Relaxed structures from a DFT study of P on Si's site in Si2N2O (Cmc21)

They can include metastable forms and reference structures, such as a clean host or a free molecule. Learned potentials proposed many of the starting structures, and made any amorphous part.

A periodic cell (N64O32PSi63, charge -1), relaxed in r2SCAN:
160
Lattice="-4.4423 -8.2515 -9.7119 4.4423 8.2515 -9.7119 13.327 2.7505 0" pbc="T T T"
N 1.935 -0.685 -17.753
N 11.393 2.059 -17.757
N 6.385 2.089 -17.738
O 13.328 3.909 -17.266
O 8.891 1.169 -17.24
Si 1.567 0.831 -17.002
Si 10.467 0.818 -16.991
Si 7.322 0.851 -16.979
Si 11.761 3.56 -16.974
N 10.861 0.645 -15.354
N 2.515 -2.077 -15.332
N 1.949 0.68 -15.333
N 6.938 0.693 -15.309
N 2.481 3.445 -15.335
N 6.429 3.437 -15.31
N 11.421 3.414 -15.312
O 8.866 -1.16 -14.86
O 0.016 -1.177 -14.844
O 4.439 1.636 -14.829
O 8.949 4.345 -14.66
Si 1.566 -0.842 -14.585
Si 7.31 -0.823 -14.562
Si 10.441 -0.829 -14.572
Si 2.86 1.933 -14.587
Si 6.015 1.933 -14.557
Si 11.755 1.896 -14.489
Si 10.556 4.62 -14.464
Si 7.365 4.664 -14.534
N 2.498 -3.438 -12.897
N 6.399 -3.444 -12.902
N 10.73 -0.752 -12.885
N 2.028 -0.696 -12.931
N 6.933 -0.692 -12.891
N 11.329 1.99 -12.931
N 2.475 2.076 -12.911
N 6.346 2.056 -12.877
N 6.916 4.809 -12.878
N 15.261 7.585 -12.912
N 10.997 4.907 -12.815
O 13.334 3.59 -12.511
O -0.028 -4.327 -12.396
O 4.466 -1.631 -12.371
O 8.837 1.13 -12.353
O 4.417 3.907 -12.372
O 8.861 6.633 -12.439
Si -1.606 -4.672 -12.153
Si 1.619 0.777 -12.172
Si 10.448 0.854 -12.194
Si 1.54 -4.65 -12.139
Si 2.896 -1.94 -12.144
Si 6.036 -1.942 -12.132
Si 7.291 0.816 -12.123
Si 2.84 3.584 -12.147
Si 5.988 3.569 -12.129
Si 7.296 6.315 -12.138
Si 10.431 6.398 -12.126
P 12.329 4.555 -11.718
N -1.951 -4.809 -10.47
N 1.918 -4.791 -10.462
N 6.945 -4.828 -10.47
N 2.514 -2.062 -10.468
N 6.4 -2.087 -10.457
N 1.935 0.679 -10.485
N 10.804 0.72 -10.488
N 2.457 3.432 -10.479
N 6.368 3.426 -10.457
N 11.511 3.596 -10.461
N 6.957 6.177 -10.459
N 15.268 8.933 -10.477
N 11.384 8.982 -10.454
N 6.9 0.662 -10.45
N 10.699 6.277 -10.417
O 4.444 -3.916 -9.954
O 0.003 -1.152 -9.978
O 4.418 1.611 -9.968
O 8.885 4.299 -9.951
O 4.447 7.084 -9.976
O -0.007 -6.644 -9.95
O 8.885 -1.143 -9.947
O 13.287 7.147 -9.935
Si 11.756 1.995 -9.826
Si -1.582 -6.313 -9.715
Si 1.558 -6.298 -9.698
Si 2.874 -3.571 -9.709
Si 6.02 -3.591 -9.698
Si 1.565 -0.833 -9.719
Si 7.313 -0.838 -9.694
Si 10.46 -0.785 -9.736
Si 2.846 1.93 -9.721
Si 5.993 1.913 -9.704
Si 7.316 4.656 -9.711
Si 10.435 4.713 -9.694
Si 6.016 7.42 -9.713
Si 14.868 7.429 -9.718
Si 11.718 7.469 -9.692
Si 16.202 10.166 -9.712
N 10.839 -0.662 -8.057
N 11.362 2.111 -8.113
N 15.258 7.56 -8.056
N -1.943 -6.174 -8.039
N 6.383 -3.45 -8.024
N 2.51 -3.425 -8.033
N 1.946 -0.686 -8.041
N 6.948 -0.701 -8.015
N 2.491 2.064 -8.046
N 6.366 2.057 -8.031
N 6.941 4.811 -8.04
N 10.805 4.853 -8.019
N 11.368 7.601 -8.017
O 0.007 -4.331 -7.5
O 4.458 -1.597 -7.508
O 8.878 1.163 -7.538
O 4.432 3.904 -7.534
O 13.326 3.914 -7.538
O 8.871 6.679 -7.541
Si -1.575 -4.655 -7.295
Si 1.582 -4.657 -7.265
Si 2.885 -1.919 -7.274
Si 1.566 0.824 -7.286
Si 7.311 0.82 -7.279
Si 10.465 0.86 -7.33
Si 2.856 3.578 -7.286
Si 6.002 3.575 -7.284
Si 11.747 3.592 -7.317
Si 7.308 6.326 -7.29
Si 10.439 6.357 -7.269
Si 6.028 -1.949 -7.245
N 2.529 -2.081 -5.596
N 6.402 -2.096 -5.57
N 1.944 0.666 -5.613
N 6.938 0.685 -5.604
N 10.829 0.701 -5.644
N 2.481 3.412 -5.617
N 6.378 3.433 -5.612
N 11.393 3.44 -5.631
N 10.799 6.198 -5.597
O 0.006 -1.169 -5.121
O 8.875 -1.134 -5.082
O 4.44 1.588 -5.114
O 8.887 4.323 -5.096
Si 1.578 -0.845 -4.857
Si 10.449 -0.805 -4.876
Si 2.867 1.914 -4.859
Si 6.006 1.926 -4.854
Si 11.762 1.929 -4.877
Si 7.315 4.668 -4.86
Si 10.458 4.671 -4.863
Si 7.299 -0.823 -4.836
N 1.923 -0.698 -3.177
N 6.915 -0.617 -3.167
N 2.523 2.04 -3.18
N 6.368 2.095 -3.179
N 11.396 2.068 -3.198
O 8.885 1.193 -2.673
O 13.334 3.908 -2.674
Si 1.577 0.821 -2.428
Si 10.455 0.84 -2.437
Si 7.311 0.877 -2.416
Si 11.765 3.572 -2.431
N 1.945 0.68 -0.753
